Relaxed structures: Y2Ga2Se

Films of Y2Ga2Se with (11-20) faces were cut to different thicknesses. Each has the bulk's composition, and bare surfaces. Indices refer to the conventional cell of the ordered crystal (R-3m). The in-plane lattice was held at the bulk's, and all atoms relaxed.

Y2Ga2Se (R-3m), relaxed in PBEsol:
{"group": "R-3m", "cell": {"a": 4.092, "c": 22.182}, "sites": [["Ga", "6c", 0, 0, 0.1787], ["Se", "3a", 0, 0, 0], ["Y", "6c", 0, 0, 0.4082]]}

The (11-20) surface of Y2Ga2Se (R-3m), 4.1 Å film, relaxed in r2SCAN:
10
Lattice="7.984 0.0595 0 -2.167 6.7821 0 0 0 15.0459" pbc="T T F"
Ga 3.132 2.184 6.366
Ga 2.685 4.658 6.366
Se -1.083 3.391 6.65
Y 5.819 0.742 6.748
Y -0.002 6.1 6.748
Y 1.081 2.709 8.298
Y 4.736 4.133 8.298
Se 0 0 8.396
Ga 3.768 1.267 8.68
Ga 2.049 5.575 8.68

The (11-20) surface of Y2Ga2Se (R-3m), 4.1 Å film, relaxed in PBEsol:
10
Lattice="7.7622 0 0 -2.157 6.751 0 0 0 15.0459" pbc="T T F"
Ga 3.027 2.14 6.362
Ga 2.578 4.611 6.362
Se -1.079 3.376 6.61
Y 5.675 0.703 6.739
Y -0.07 6.048 6.739
Y 1.009 2.672 8.307
Y 4.596 4.079 8.307
Se 0 0 8.436
Ga 3.657 1.236 8.684
Ga 1.948 5.515 8.684

The (11-20) surface of Y2Ga2Se (R-3m), 6.1 Å film, relaxed in r2SCAN:
15
Lattice="7.984 0.0595 0 -2.167 6.7821 0 0 0 17.0919" pbc="T T F"
Ga 3.009 2.189 6.266
Ga 2.808 4.653 6.266
Se -1.083 3.391 6.531
Y 5.784 0.771 6.634
Y 0.033 6.071 6.634
Se 0 0 8.546
Ga 3.693 1.282 8.546
Y 0.914 2.788 8.546
Y 4.903 4.054 8.546
Ga 2.124 5.559 8.546
Y 5.784 0.771 10.458
Y 0.033 6.071 10.458
Se -1.083 3.391 10.561
Ga 3.009 2.189 10.826
Ga 2.808 4.653 10.826

The (11-20) surface of Y2Ga2Se (R-3m), 6.1 Å film, relaxed in PBEsol:
15
Lattice="7.7622 0 0 -2.157 6.751 0 0 0 17.0919" pbc="T T F"
Ga 2.941 2.152 6.269
Ga 2.664 4.599 6.269
Se -1.079 3.376 6.511
Y 5.663 0.716 6.65
Y -0.058 6.035 6.65
Se 0 0 8.546
Ga 3.572 1.243 8.546
Y 0.845 2.755 8.546
Y 4.761 3.996 8.546
Ga 2.033 5.508 8.546
Y 5.663 0.716 10.442
Y -0.058 6.035 10.442
Se -1.079 3.376 10.581
Ga 2.941 2.152 10.823
Ga 2.664 4.599 10.823

The (11-20) surface of Y2Ga2Se (R-3m), 8.2 Å film, relaxed in r2SCAN:
20
Lattice="7.984 0.0595 0 -2.167 6.7821 0 0 0 19.1378" pbc="T T F"
Ga 3.019 2.183 6.275
Ga 2.798 4.659 6.275
Se -1.083 3.391 6.536
Y 5.812 0.771 6.622
Y 0.005 6.07 6.622
Se 0 0 8.487
Ga 3.763 1.249 8.503
Y 0.944 2.797 8.495
Y 4.873 4.044 8.495
Ga 2.054 5.593 8.503
Y 5.956 0.653 10.643
Ga 3.138 2.202 10.635
Ga 2.679 4.64 10.635
Y -0.139 6.188 10.643
Se -1.083 3.391 10.651
Y 1.089 2.679 12.516
Y 4.728 4.162 12.516
Se 0 0 12.602
Ga 3.882 1.268 12.863
Ga 1.935 5.574 12.863

The (11-20) surface of Y2Ga2Se (R-3m), 8.2 Å film, relaxed in PBEsol:
20
Lattice="7.7622 0 0 -2.157 6.751 0 0 0 19.1378" pbc="T T F"
Ga 2.946 2.145 6.275
Ga 2.66 4.606 6.275
Se -1.079 3.376 6.495
Y 5.691 0.717 6.65
Y -0.086 6.034 6.65
Se 0 0 8.518
Ga 3.617 1.208 8.503
Y 0.853 2.767 8.521
Y 4.752 3.984 8.521
Ga 1.988 5.543 8.503
Y 5.831 0.609 10.617
Ga 3.067 2.167 10.635
Se -1.079 3.376 10.62
Ga 2.539 4.584 10.635
Y -0.225 6.143 10.617
Y 0.993 2.659 12.488
Y 4.612 4.092 12.488
Se 0 0 12.643
Ga 3.738 1.231 12.863
Ga 1.867 5.52 12.863
